Relaxed structures from a DFT study of gaseous InH(OiPr); name: hydrido(isopropoxo)indium

They can include metastable forms and fragments. An ion may have rearranged or come apart. Learned potentials proposed many of the starting structures.

The neutral form of InH(OiPr) (3 C, 8 H, 1 In and 1 O atoms, doublet), relaxed in ωB97X-D3(BJ):
13
pbc="F F F"
In -0.781 2.169 -1.143
H -2.214 2.994 -1.754
C 0.696 -0.999 -0.834
C -0.326 -0.527 0.199
C 0.35 0.063 1.436
O -1.244 0.384 -0.366
H 0.183 -1.402 -1.721
H 1.332 -0.154 -1.154
H 1.355 -1.782 -0.426
H -0.92 -1.406 0.52
H -0.407 0.411 2.155
H 0.981 0.925 1.15
H 0.996 -0.676 1.938

The cation of InH(OiPr) (3 C, 8 H, 1 In and 1 O atoms, charge +1, singlet), relaxed in ωB97X-D3(BJ):
13
pbc="F F F"
In -1.427 1.893 -0.631
H -1.704 3.515 -0.655
C 0.783 -1.256 -0.805
C -0.281 -0.647 0.09
C 0.275 0.345 1.103
O -1.276 0.014 -0.744
H 0.321 -1.919 -1.55
H 1.35 -0.472 -1.333
H 1.49 -1.85 -0.205
H -0.833 -1.441 0.619
H -0.53 0.762 1.741
H 0.823 1.162 0.581
H 1.008 -0.106 1.788

The anion of InH(OiPr) (3 C, 8 H, 1 In and 1 O atoms, charge -1, singlet), relaxed in ωB97X-D3(BJ):
13
pbc="F F F"
In 1.619 -0.536 2.643
H 2.177 1.125 1.89
C -1.613 0.114 -0.264
C -0.135 0.102 0.153
C 0.757 -0.298 -1.032
O 0.049 -0.757 1.229
H -2.24 0.415 0.592
H -1.924 -0.901 -0.569
H -1.803 0.809 -1.103
H 0.147 1.147 0.423
H 0.616 0.364 -1.906
H 1.815 -0.246 -0.726
H 0.535 -1.337 -1.332
